Relaxed point defects in Li3NbO4 (I-43m)

Each is one defect in a periodic cell, named by the atoms that it adds and removes. Nearby atoms may have rearranged, and its site needn't be the most stable one. Unless it was free, the lattice is the bulk crystal's, which may come from another functional.

Li in place of one O atom (Li49Nb16O63, charge -2, atomic moments summing to 0.9 μB), loosely relaxed in r2SCAN:
128
Lattice="-8.396 -8.396 0 -8.396 0 -8.396 0 -8.396 -8.396" pbc="T T T"
O -9.367 -9.397 -15.843
O -11.523 -11.591 -15.685
O -13.766 -13.681 -15.649
Li -15.002 -15.046 -15.042
Nb -11.367 -11.382 -13.802
O -13.762 -15.646 -13.688
O -15.716 -13.664 -13.671
O -13.498 -11.447 -13.72
O -7.362 -9.417 -13.74
O -9.352 -7.35 -13.747
Nb -13.793 -13.56 -13.568
O -11.653 -13.55 -13.553
O -9.483 -11.566 -13.647
O -11.486 -9.501 -13.648
Li -9.398 -9.379 -13.518
Li -7.424 -7.49 -13.234
O -11.624 -11.669 -11.682
Li -7.379 -9.446 -11.658
Li -9.451 -7.389 -11.698
O -11.526 -15.685 -11.588
O -9.488 -13.63 -11.565
O -15.736 -11.593 -11.591
Nb -13.83 -11.552 -11.561
Li -9.274 -11.589 -11.597
O -7.266 -11.545 -11.566
O -13.652 -9.547 -11.576
O -5.243 -9.525 -11.567
Li -11.681 -9.327 -11.579
Li -5.203 -7.445 -11.645
O -11.569 -7.285 -11.563
O -9.567 -5.254 -11.567
Li -7.613 -5.222 -11.573
O -13.502 -13.712 -11.455
O -9.42 -9.433 -11.473
Nb -11.369 -13.801 -11.394
O -7.388 -7.376 -11.424
O -13.649 -11.574 -9.555
Nb -9.589 -9.57 -9.592
Li -13.565 -9.527 -9.554
Nb -7.183 -7.209 -9.557
O -11.488 -13.627 -9.517
Li -7.378 -11.66 -9.453
O -5.241 -11.556 -9.53
O -3.083 -9.475 -9.45
O -11.59 -5.257 -9.526
Li -7.318 -3.296 -9.457
O -9.459 -3.115 -9.453
O -9.423 -15.897 -9.429
O -7.353 -13.693 -9.439
Li -9.389 -13.459 -9.407
Li -11.672 -11.564 -9.35
O -9.422 -11.451 -9.446
O -15.853 -9.405 -9.379
O -11.47 -9.435 -9.445
O -7.43 -9.357 -9.362
Li -5.067 -9.417 -9.415
O -13.741 -7.361 -9.383
Li -11.737 -7.409 -9.447
O -9.36 -7.436 -9.359
O -5.311 -7.379 -9.424
Li -3.26 -7.411 -9.396
O -7.379 -5.334 -9.44
Li -5.183 -5.154 -9.361
Li -9.43 -5.101 -9.411
Li -5.232 -3.216 -7.612
Li -7.429 -13.223 -7.51
Li -5.203 -11.642 -7.451
Li -13.252 -7.455 -7.465
Li -3.149 -5.264 -7.522
Li -11.707 -5.241 -7.459
O -9.404 -13.692 -7.353
Li -9.458 -11.665 -7.394
O -7.389 -11.41 -7.372
O -13.734 -9.408 -7.371
Li -11.706 -9.445 -7.416
O -9.363 -9.355 -7.442
O -5.311 -9.408 -7.379
Li -3.267 -9.372 -7.402
O -11.443 -7.374 -7.371
O -7.431 -7.424 -7.435
Li -5.004 -7.381 -7.402
O -3.04 -7.365 -7.415
O -9.424 -5.335 -7.359
Li -7.377 -5.081 -7.406
Li -9.404 -3.332 -7.414
O -7.383 -3.114 -7.406
O -11.577 -11.549 -7.289
Nb -1.083 -7.219 -7.279
O -5.23 -5.253 -7.286
Nb -7.182 -9.544 -7.203
Nb -9.57 -7.212 -7.202
Nb -7.212 -1.216 -7.233
Nb -5.385 -5.412 -5.405
Nb -3.056 -3.007 -5.405
O -9.569 -11.554 -5.254
O -11.591 -9.521 -5.258
O -7.382 -9.427 -5.328
Li -3.138 -7.509 -5.284
O -9.427 -7.363 -5.325
Li -0.917 -5.254 -5.263
Li -7.615 -11.56 -5.22
Li -11.7 -7.456 -5.238
O -5.23 -7.285 -5.249
Li -9.257 -5.214 -5.2
O -7.266 -5.249 -5.244
O -3.25 -5.168 -5.173
O -5.179 -3.251 -5.169
Li -7.485 -3.201 -5.23
Li -5.262 -0.804 -5.236
Li -9.426 -9.407 -5.078
Li -5.188 -9.338 -5.144
Li -7.39 -7.401 -5.012
Li -7.318 -9.414 -3.255
Li -9.382 -7.421 -3.278
O -5.174 -5.162 -3.255
O -3.251 -3.244 -3.25
Li -0.935 -3.19 -3.191
Li -3.181 -0.88 -3.191
O -9.464 -9.482 -3.09
Li -5.3 -7.59 -3.144
O -7.405 -7.38 -3.053
Li -7.477 -5.284 -3.144
Nb -3.055 -5.407 -3.012
Nb -5.381 -3.013 -3.016
Nb -1.19 -1.227 -1.203
Nb -7.263 -7.23 -1.097
Li -3.19 -3.2 -0.877
Li -5.281 -5.249 -0.821

Li in place of one O atom (Li49Nb16O63, charge -4, atomic moments summing to 2.5 μB), loosely relaxed in r2SCAN:
128
Lattice="-8.396 -8.396 0 -8.396 0 -8.396 0 -8.396 -8.396" pbc="T T T"
O -9.451 -9.458 -15.889
O -11.534 -11.602 -15.685
O -13.74 -13.665 -15.637
Li -14.957 -15.004 -15.009
Nb -11.366 -11.384 -13.81
O -13.743 -15.636 -13.668
O -15.708 -13.656 -13.659
O -13.502 -11.439 -13.719
O -7.363 -9.439 -13.703
O -9.412 -7.364 -13.701
Nb -13.784 -13.553 -13.554
O -9.487 -11.566 -13.636
O -11.49 -9.51 -13.635
O -11.646 -13.548 -13.549
Li -9.377 -9.383 -13.507
Li -7.472 -7.531 -13.264
O -11.627 -11.682 -11.685
Li -7.38 -9.457 -11.711
Li -5.208 -7.451 -11.657
Li -9.464 -7.394 -11.721
O -11.534 -15.684 -11.602
O -9.487 -13.634 -11.567
O -15.736 -11.601 -11.603
Nb -13.834 -11.555 -11.558
Li -9.248 -11.607 -11.61
O -7.266 -11.548 -11.55
O -13.643 -9.554 -11.574
O -5.242 -9.527 -11.564
Li -11.688 -9.306 -11.586
O -11.563 -7.286 -11.553
O -9.568 -5.253 -11.564
Li -7.617 -5.221 -11.584
O -9.418 -9.439 -11.464
Nb -11.367 -13.807 -11.387
O -13.503 -13.718 -11.44
O -7.388 -7.37 -11.426
O -13.642 -11.572 -9.556
Nb -9.584 -9.582 -9.585
Nb -7.184 -7.2 -9.557
O -9.451 -15.887 -9.46
O -11.491 -13.631 -9.512
Li -7.377 -11.706 -9.458
O -5.241 -11.563 -9.53
O -15.891 -9.453 -9.456
Li -13.562 -9.524 -9.525
O -3.109 -9.473 -9.476
Li -11.744 -7.411 -9.457
O -11.588 -5.256 -9.526
O -9.489 -3.119 -9.485
O -7.363 -13.702 -9.441
Li -9.379 -13.502 -9.385
O -9.419 -11.461 -9.443
O -11.463 -9.439 -9.443
O -7.431 -9.358 -9.359
Li -5.064 -9.413 -9.414
O -13.704 -7.366 -9.43
O -9.359 -7.438 -9.356
O -5.315 -7.379 -9.416
O -7.385 -5.328 -9.435
Li -9.429 -5.078 -9.407
Li -7.312 -3.215 -9.385
Li -11.687 -11.582 -9.312
Li -3.212 -7.4 -9.333
Li -5.173 -5.134 -9.328
Li -5.346 -3.098 -7.58
Li -7.481 -13.26 -7.533
Li -5.21 -11.658 -7.452
Li -13.274 -7.514 -7.513
Li -3.078 -5.347 -7.492
Li -11.719 -5.244 -7.466
O -9.413 -13.698 -7.366
Li -9.465 -11.712 -7.396
O -7.388 -11.423 -7.374
Li -11.743 -9.454 -7.415
O -13.704 -9.428 -7.37
O -9.36 -9.355 -7.442
O -5.314 -9.414 -7.383
Li -3.214 -9.331 -7.402
O -11.442 -7.369 -7.371
O -7.439 -7.438 -7.44
Li -4.965 -7.391 -7.394
O -3.044 -7.373 -7.376
O -9.419 -5.327 -7.363
Li -7.379 -4.977 -7.41
Li -9.332 -3.245 -7.415
O -7.375 -3.059 -7.395
O -11.562 -11.548 -7.287
Nb -0.98 -7.277 -7.279
O -5.235 -5.247 -7.286
Nb -7.266 -1.012 -7.28
Nb -7.183 -9.554 -7.204
Nb -9.567 -7.2 -7.202
Li -3.08 -7.491 -5.35
Nb -5.394 -5.413 -5.415
Li -7.459 -3.092 -5.356
Nb -3.057 -3.01 -5.412
O -9.566 -11.561 -5.254
O -11.587 -9.522 -5.256
O -7.385 -9.433 -5.331
O -9.419 -7.36 -5.329
O -5.235 -7.285 -5.251
Li -0.927 -5.295 -5.297
Li -5.308 -0.823 -5.285
Li -7.615 -11.581 -5.226
Li -11.718 -7.463 -5.246
Li -9.233 -5.193 -5.193
O -7.267 -5.244 -5.246
O -3.252 -5.164 -5.168
O -5.168 -3.254 -5.162
Li -9.424 -9.403 -5.078
Li -5.176 -9.325 -5.135
Li -7.381 -7.411 -4.982
O -5.172 -5.161 -3.255
Li -7.312 -9.386 -3.21
Li -9.334 -7.415 -3.237
O -3.249 -3.246 -3.248
Li -0.935 -3.192 -3.194
Li -3.191 -0.876 -3.202
O -9.489 -9.482 -3.12
Li -5.346 -7.576 -3.1
O -7.375 -7.392 -3.06
Li -7.455 -5.353 -3.095
Nb -3.059 -5.409 -3.016
Nb -5.388 -3.017 -3.02
Nb -1.211 -1.226 -1.226
Nb -7.266 -7.276 -1.015
Li -3.193 -3.201 -0.878
Li -5.305 -5.281 -0.825

Li in place of one Nb atom (Li49Nb15O64, charge -3, atomic moments summing to 0.8 μB), loosely relaxed in r2SCAN:
128
Lattice="-8.396 -8.396 0 -8.396 0 -8.396 0 -8.396 -8.396" pbc="T T T"
O -15.856 -15.856 -15.86
O -9.379 -9.379 -15.851
O -13.675 -13.679 -15.697
O -11.567 -11.567 -15.663
Nb -11.452 -11.452 -13.775
O -13.627 -15.723 -13.675
O -15.728 -13.626 -13.669
O -7.378 -9.471 -13.74
O -9.471 -7.378 -13.74
Li -13.769 -13.758 -13.648
O -9.524 -11.526 -13.628
O -11.526 -9.524 -13.628
Li -7.141 -7.135 -13.601
O -11.495 -13.516 -13.521
O -13.517 -11.494 -13.521
Li -9.443 -9.443 -13.504
Li -7.367 -9.358 -11.762
Li -9.358 -7.366 -11.762
Li -5.241 -7.352 -11.766
Li -7.354 -5.24 -11.768
O -11.549 -15.67 -11.551
O -11.587 -11.587 -11.594
Li -9.333 -11.586 -11.59
O -7.275 -11.561 -11.562
O -5.242 -9.532 -11.561
Li -11.586 -9.333 -11.59
O -11.561 -7.275 -11.562
O -9.533 -5.242 -11.559
Nb -11.452 -13.781 -11.462
O -9.525 -13.625 -11.53
O -13.519 -13.519 -11.504
O -15.67 -11.548 -11.55
Nb -13.782 -11.452 -11.461
O -13.624 -9.524 -11.53
O -9.408 -9.409 -11.457
O -7.344 -7.344 -11.468
Nb -9.568 -9.568 -9.58
Nb -7.185 -7.185 -9.597
O -7.381 -13.738 -9.468
O -11.529 -13.621 -9.532
Li -9.448 -13.495 -9.451
O -5.249 -11.576 -9.525
O -13.621 -11.529 -9.532
Li -13.495 -9.448 -9.451
O -13.738 -7.382 -9.469
O -11.575 -5.249 -9.525
O -9.377 -15.853 -9.378
Li -7.375 -11.749 -9.37
O -9.411 -11.447 -9.42
O -15.854 -9.377 -9.378
O -11.447 -9.411 -9.42
Li -5.095 -9.407 -9.406
O -3.087 -9.446 -9.44
Li -11.748 -7.375 -9.371
O -5.314 -7.353 -9.413
Li -3.298 -7.36 -9.435
O -7.354 -5.315 -9.412
Li -5.173 -5.173 -9.375
Li -9.408 -5.095 -9.406
Li -7.36 -3.299 -9.435
O -9.446 -3.087 -9.44
Li -11.585 -11.585 -9.344
O -7.419 -9.336 -9.348
O -9.336 -7.419 -9.349
Li -3.181 -5.21 -7.554
Li -5.21 -3.181 -7.555
O -9.474 -13.733 -7.393
Li -9.369 -11.742 -7.379
O -7.357 -11.451 -7.362
O -13.734 -9.474 -7.393
Li -11.741 -9.371 -7.38
O -5.317 -9.409 -7.356
Li -3.3 -9.433 -7.36
O -9.341 -9.342 -7.428
O -11.45 -7.359 -7.362
O -7.42 -7.42 -7.428
Li -5.078 -7.382 -7.387
O -3.079 -7.373 -7.377
O -9.409 -5.317 -7.356
Li -7.382 -5.078 -7.387
Li -9.434 -3.3 -7.36
O -7.374 -3.08 -7.377
Li -5.269 -11.75 -7.31
O -11.56 -11.56 -7.281
Li -11.748 -5.27 -7.311
O -5.231 -5.231 -7.271
Li -7.213 -13.562 -7.181
Nb -7.189 -9.577 -7.191
Li -13.561 -7.216 -7.192
Nb -9.576 -7.189 -7.192
Nb -1.19 -7.209 -7.207
Nb -7.21 -1.19 -7.209
Nb -5.383 -5.383 -5.385
Nb -3.016 -3.015 -5.393
O -7.358 -9.407 -5.319
Li -11.743 -7.381 -5.252
O -9.408 -7.358 -5.319
Li -7.38 -11.747 -5.25
O -9.533 -11.552 -5.245
O -11.553 -9.531 -5.245
Li -5.174 -9.366 -5.176
Li -3.181 -7.543 -5.214
O -5.233 -7.27 -5.233
Li -9.366 -5.174 -5.176
O -7.27 -5.232 -5.233
O -3.246 -5.167 -5.166
Li -0.812 -5.206 -5.241
Li -7.543 -3.181 -5.214
O -5.169 -3.245 -5.166
Li -5.207 -0.815 -5.245
Li -9.412 -9.412 -5.093
Li -7.384 -7.383 -5.078
Li -7.363 -9.433 -3.3
Li -9.434 -7.363 -3.299
Li -5.212 -7.545 -3.183
Li -7.545 -5.212 -3.183
O -5.171 -5.17 -3.244
O -3.245 -3.245 -3.242
Li -0.849 -3.216 -3.216
Li -3.216 -0.85 -3.216
O -9.445 -9.445 -3.081
O -7.376 -7.375 -3.082
Nb -3.016 -5.39 -3.013
Nb -5.39 -3.016 -3.014
Nb -7.215 -7.216 -1.193
Nb -1.206 -1.206 -1.199
Li -5.24 -5.243 -0.84
Li -3.223 -3.223 -0.837

Nb in place of one O atom (Li48Nb17O63, charge +1, atomic moments summing to 1.7 μB), loosely relaxed in r2SCAN:
128
Lattice="-8.396 -8.396 0 -8.396 0 -8.396 0 -8.396 -8.396" pbc="T T T"
O -9.406 -9.402 -15.852
O -13.674 -13.898 -15.684
O -11.593 -11.609 -15.661
Nb -14.918 -15.67 -14.918
Nb -11.394 -11.401 -13.784
O -7.364 -9.093 -13.824
O -15.683 -13.898 -13.675
Nb -13.688 -13.776 -13.689
O -9.512 -11.519 -13.653
O -9.621 -7.342 -13.731
O -13.59 -11.675 -13.59
O -11.581 -9.532 -13.642
O -11.588 -13.557 -13.544
Li -9.46 -9.367 -13.496
O -13.42 -15.71 -13.42
Li -7.968 -7.33 -13.025
O -11.653 -11.615 -11.654
Li -7.354 -9.386 -11.691
O -13.545 -13.557 -11.589
O -15.66 -11.608 -11.592
Li -9.264 -11.549 -11.605
O -7.275 -11.515 -11.596
O -13.642 -9.532 -11.581
Li -11.593 -9.295 -11.593
O -11.554 -7.256 -11.554
O -9.533 -5.251 -11.558
O -11.495 -15.651 -11.495
O -9.508 -13.583 -11.549
O -5.24 -9.525 -11.544
O -9.426 -9.411 -11.458
Li -5.178 -7.526 -11.504
Li -9.554 -7.38 -11.452
Li -7.507 -5.229 -11.54
Nb -11.374 -13.773 -11.374
Nb -13.784 -11.401 -11.395
O -7.379 -7.365 -11.37
Nb -9.568 -9.588 -9.569
Li -11.454 -7.38 -9.555
O -13.73 -7.343 -9.621
O -7.376 -13.688 -9.459
O -11.55 -13.582 -9.508
O -5.256 -11.581 -9.53
O -13.652 -11.519 -9.512
O -3.106 -9.469 -9.459
Li -13.495 -9.368 -9.46
Nb -7.178 -7.201 -9.513
O -11.558 -5.25 -9.533
O -9.37 -15.866 -9.371
Li -9.415 -13.428 -9.416
Li -7.376 -11.659 -9.443
O -9.427 -11.462 -9.427
O -15.853 -9.399 -9.405
O -11.457 -9.411 -9.426
Li -5.098 -9.426 -9.405
O -9.361 -7.43 -9.362
O -5.301 -7.363 -9.422
Li -3.295 -7.394 -9.401
O -7.35 -5.32 -9.41
Li -9.41 -5.087 -9.41
Li -7.393 -3.336 -9.419
O -9.437 -3.078 -9.437
Li -11.605 -11.548 -9.263
O -7.426 -9.363 -9.337
Li -5.195 -5.198 -9.286
Li -13.025 -7.334 -7.967
Li -7.484 -13.331 -7.485
Li -5.212 -11.576 -7.499
Li -11.54 -5.23 -7.509
Li -3.201 -5.217 -7.51
Li -5.249 -3.241 -7.47
O -9.458 -13.687 -7.376
Li -9.442 -11.657 -7.376
O -5.321 -9.451 -7.36
Li -11.687 -9.387 -7.354
O -9.338 -9.365 -7.425
Li -3.303 -9.394 -7.398
O -13.825 -9.094 -7.362
O -11.37 -7.365 -7.379
O -7.409 -7.438 -7.41
Li -5.049 -7.399 -7.382
O -3.085 -7.394 -7.426
O -9.41 -5.32 -7.351
Li -7.368 -5.087 -7.37
Li -9.419 -3.336 -7.394
Nb -7.367 -1.213 -7.366
O -11.595 -11.515 -7.274
O -7.348 -11.478 -7.348
O -5.232 -5.242 -7.269
O -7.314 -3.126 -7.316
Nb -7.197 -9.599 -7.197
Nb -9.512 -7.201 -7.179
Nb -1.186 -7.17 -7.239
Nb -5.386 -5.398 -5.387
Nb -3.02 -3.011 -5.39
O -9.529 -11.58 -5.257
O -7.36 -9.451 -5.321
O -9.421 -7.363 -5.302
Li -7.499 -11.577 -5.212
O -11.543 -9.524 -5.239
Li -5.213 -9.278 -5.213
Li -11.504 -7.526 -5.178
Li -3.189 -7.508 -5.244
O -5.239 -7.275 -5.239
Li -9.286 -5.2 -5.195
O -7.269 -5.242 -5.232
Li -0.957 -5.212 -5.232
O -3.252 -5.147 -5.173
Li -7.471 -3.243 -5.25
O -5.177 -3.209 -5.177
Li -5.184 -0.935 -5.185
Li -9.405 -9.426 -5.098
Li -7.381 -7.399 -5.049
Li -7.398 -9.394 -3.304
Li -9.4 -7.394 -3.295
O -5.174 -5.149 -3.251
Li -5.245 -7.506 -3.189
Li -7.508 -5.218 -3.201
O -3.244 -3.231 -3.245
Li -0.882 -3.205 -3.204
Li -3.205 -0.889 -3.205
O -9.459 -9.469 -3.106
O -7.425 -7.393 -3.086
Nb -3.03 -5.363 -3.03
Nb -5.39 -3.012 -3.022
Nb -7.238 -7.171 -1.186
Nb -1.237 -1.199 -1.237
Li -5.232 -5.213 -0.956
Li -3.204 -3.205 -0.882

Nb in place of one O atom (Li48Nb17O63, charge +3), loosely relaxed in r2SCAN:
128
Lattice="-8.396 -8.396 0 -8.396 0 -8.396 0 -8.396 -8.396" pbc="T T T"
O -13.539 -13.558 -15.795
O -9.354 -9.298 -15.811
O -11.541 -11.518 -15.649
Nb -14.185 -15.4 -15.397
O -15.544 -14.071 -14.069
Nb -11.402 -11.359 -13.769
Nb -13.628 -13.691 -13.69
O -7.431 -9.389 -13.704
O -9.478 -7.355 -13.701
O -13.536 -15.797 -13.558
O -11.595 -13.561 -13.561
O -13.593 -11.596 -13.576
O -9.531 -11.528 -13.622
O -11.578 -9.493 -13.599
Li -9.465 -9.377 -13.41
Li -7.582 -7.425 -13.263
Li -7.379 -9.42 -11.657
O -13.592 -13.578 -11.595
O -15.669 -11.629 -11.628
O -11.678 -11.635 -11.635
Li -9.294 -11.568 -11.567
Li -5.211 -7.519 -11.567
Li -9.454 -7.368 -11.637
O -9.509 -5.245 -11.594
O -11.54 -15.651 -11.518
O -9.531 -13.623 -11.529
O -7.287 -11.542 -11.543
O -13.7 -9.516 -11.515
O -5.244 -9.526 -11.54
O -9.453 -9.421 -11.455
Li -11.633 -9.261 -11.518
O -11.571 -7.247 -11.517
Li -7.503 -5.234 -11.457
Nb -11.401 -13.77 -11.358
Nb -13.791 -11.414 -11.415
O -7.382 -7.341 -11.427
Nb -9.567 -9.586 -9.585
Nb -7.206 -7.205 -9.553
O -11.577 -13.6 -9.492
O -13.699 -11.52 -9.516
O -5.245 -11.541 -9.525
Li -13.974 -9.553 -9.538
Li -11.291 -7.192 -9.538
O -11.512 -5.215 -9.549
O -7.436 -13.703 -9.392
Li -9.465 -13.409 -9.376
Li -7.38 -11.657 -9.42
O -9.454 -11.455 -9.42
O -11.465 -9.4 -9.399
Li -5.093 -9.412 -9.411
O -3.068 -9.422 -9.42
O -5.337 -7.358 -9.412
Li -3.359 -7.391 -9.399
O -7.375 -5.324 -9.417
Li -9.408 -5.087 -9.419
Li -7.397 -3.367 -9.401
O -9.426 -3.073 -9.423
O -9.354 -15.813 -9.295
Li -11.631 -11.522 -9.26
O -15.872 -9.333 -9.333
O -7.461 -9.346 -9.345
O -9.38 -7.416 -9.348
Li -5.233 -5.205 -9.268
O -13.87 -7.279 -9.165
Li -12.606 -8.415 -8.426
Li -11.563 -5.169 -7.567
Li -5.212 -11.569 -7.519
Li -3.227 -5.168 -7.495
Li -5.216 -3.232 -7.467
O -9.478 -13.702 -7.353
Li -7.58 -13.262 -7.426
Li -9.453 -11.636 -7.367
O -5.339 -9.413 -7.356
Li -3.358 -9.401 -7.39
O -9.383 -9.349 -7.414
O -11.501 -7.378 -7.383
O -7.476 -7.412 -7.411
Li -5.11 -7.361 -7.36
O -3.113 -7.357 -7.355
O -9.461 -5.317 -7.355
Li -7.388 -5.12 -7.366
Li -9.473 -3.377 -7.384
O -7.334 -3.109 -7.356
O -7.383 -11.427 -7.342
O -13.867 -9.167 -7.287
O -5.253 -5.227 -7.254
O -11.572 -11.518 -7.246
Nb -7.208 -9.553 -7.204
Li -11.301 -9.538 -7.196
Nb -9.583 -7.187 -7.187
Nb -1.271 -7.17 -7.171
Nb -7.382 -1.256 -7.165
Nb -5.411 -5.375 -5.373
O -7.375 -9.417 -5.323
O -9.461 -7.356 -5.317
Nb -3.005 -3.045 -5.349
O -9.509 -11.594 -5.244
Li -7.505 -11.454 -5.232
O -11.512 -9.549 -5.215
Li -5.232 -9.271 -5.208
Li -11.562 -7.569 -5.165
Li -3.226 -7.499 -5.167
O -5.253 -7.257 -5.225
Li -9.327 -5.198 -5.196
O -7.291 -5.228 -5.228
O -3.249 -5.165 -5.164
Li -0.872 -5.228 -5.228
Li -7.526 -3.22 -5.156
O -5.172 -3.221 -5.16
Li -5.194 -0.973 -5.185
Li -9.409 -9.419 -5.087
Li -7.388 -7.366 -5.119
Li -7.397 -9.399 -3.363
Li -9.474 -7.385 -3.378
Li -5.217 -7.471 -3.23
Li -7.526 -5.156 -3.22
O -5.173 -5.161 -3.219
O -3.235 -3.226 -3.227
Li -0.864 -3.217 -3.216
Li -3.213 -0.892 -3.18
O -9.427 -9.424 -3.072
O -7.337 -7.356 -3.109
Nb -3.005 -5.349 -3.045
Nb -5.399 -3.008 -3.007
Nb -7.383 -7.165 -1.255
Nb -1.206 -1.214 -1.214
Li -5.193 -5.188 -0.972
Li -3.213 -3.181 -0.889

Nb in place of one O atom (Li48Nb17O63, charge +5), loosely relaxed in r2SCAN:
128
Lattice="-8.396 -8.396 0 -8.396 0 -8.396 0 -8.396 -8.396" pbc="T T T"
O -9.327 -9.328 -15.901
O -11.652 -11.653 -15.66
O -14.212 -14.214 -15.401
Li -9.522 -9.515 -14.061
Nb -7.125 -7.126 -13.956
Nb -11.339 -11.34 -13.809
O -7.355 -9.231 -13.833
O -9.228 -7.362 -13.831
O -11.618 -13.614 -13.67
Nb -13.536 -13.538 -13.737
O -13.614 -11.619 -13.67
O -9.483 -11.504 -13.744
O -11.506 -9.484 -13.744
O -13.682 -15.721 -13.455
O -15.721 -13.684 -13.455
Li -8.561 -8.571 -12.55
O -11.669 -11.669 -11.774
O -13.554 -13.554 -11.713
O -11.525 -15.64 -11.562
O -9.513 -13.591 -11.593
O -15.64 -11.526 -11.562
Li -9.24 -11.529 -11.602
O -7.247 -11.52 -11.578
O -13.592 -9.513 -11.593
Li -11.529 -9.242 -11.602
O -7.449 -7.453 -11.578
O -11.521 -7.248 -11.58
O -5.218 -9.542 -11.532
Li -5.152 -7.565 -11.537
O -9.541 -5.221 -11.533
Li -7.565 -5.151 -11.537
Nb -11.363 -13.776 -11.363
Nb -13.776 -11.363 -11.363
O -9.5 -9.498 -11.434
Li -7.183 -9.559 -11.297
Li -9.559 -7.192 -11.302
Nb -7.223 -7.223 -9.613
O -7.342 -13.709 -9.477
O -11.546 -13.631 -9.516
Li -9.351 -13.42 -9.453
Li -7.363 -11.649 -9.454
O -5.235 -11.59 -9.534
O -13.631 -11.548 -9.517
Nb -9.619 -9.62 -9.54
Li -13.418 -9.35 -9.453
Li -11.644 -7.363 -9.454
O -5.347 -7.357 -9.507
Li -3.405 -7.398 -9.466
O -13.709 -7.341 -9.479
O -7.358 -5.347 -9.508
O -11.588 -5.236 -9.534
Li -7.398 -3.407 -9.465
O -9.442 -11.488 -9.417
O -11.487 -9.442 -9.417
O -7.438 -9.368 -9.395
Li -5.092 -9.411 -9.442
O -3.068 -9.414 -9.447
O -9.369 -7.439 -9.396
Li -9.411 -5.095 -9.442
O -9.414 -3.069 -9.448
O -9.271 -15.794 -9.346
O -15.794 -9.271 -9.348
Li -5.231 -5.234 -9.262
Li -11.578 -11.577 -9.211
Li -7.431 -13.297 -7.574
Li -5.205 -11.369 -7.609
Li -13.296 -7.432 -7.578
Li -11.369 -5.206 -7.609
O -7.409 -7.41 -7.519
Li -3.228 -5.167 -7.477
Li -5.168 -3.232 -7.479
O -9.363 -13.721 -7.384
Li -9.414 -11.674 -7.365
O -7.316 -11.446 -7.377
O -13.721 -9.361 -7.388
Li -11.673 -9.413 -7.366
O -5.327 -9.404 -7.403
Li -3.387 -9.36 -7.437
O -9.346 -9.347 -7.442
Li -5.154 -7.358 -7.395
O -11.445 -7.315 -7.378
O -3.106 -7.343 -7.354
Nb -1.253 -7.175 -7.392
O -9.403 -5.327 -7.402
Li -7.359 -5.154 -7.393
Li -9.36 -3.387 -7.436
O -7.34 -3.108 -7.356
Nb -7.174 -1.255 -7.394
O -11.55 -11.55 -7.27
O -5.236 -5.237 -7.294
Nb -7.211 -9.564 -7.23
Nb -9.563 -7.211 -7.23
O -7.344 -9.413 -5.357
O -9.412 -7.345 -5.357
Nb -5.374 -5.374 -5.413
Nb -2.997 -2.996 -5.392
O -9.511 -11.553 -5.25
O -11.553 -9.511 -5.251
Li -5.231 -9.22 -5.255
O -5.225 -7.253 -5.262
Li -9.22 -5.23 -5.255
O -7.252 -5.224 -5.262
Li -7.545 -11.538 -5.215
Li -11.54 -7.546 -5.217
Li -3.221 -7.445 -5.223
O -3.214 -5.157 -5.183
Li -1.016 -5.181 -5.19
Li -7.441 -3.218 -5.222
O -5.157 -3.213 -5.182
Li -5.182 -1.018 -5.19
Li -9.399 -9.4 -5.121
Li -7.355 -7.356 -5.147
Li -7.386 -9.407 -3.4
Li -9.407 -7.387 -3.4
Li -5.143 -7.496 -3.252
Li -7.498 -5.145 -3.254
O -7.338 -7.336 -3.161
O -5.163 -5.164 -3.243
O -3.22 -3.221 -3.246
Li -0.899 -3.183 -3.218
Li -3.182 -0.897 -3.218
O -9.404 -9.404 -3.081
Nb -3.034 -5.349 -3.028
Nb -5.348 -3.036 -3.027
Nb -7.172 -7.173 -1.333
Nb -1.212 -1.213 -1.225
Li -5.222 -5.224 -1.084
Li -3.212 -3.213 -0.904
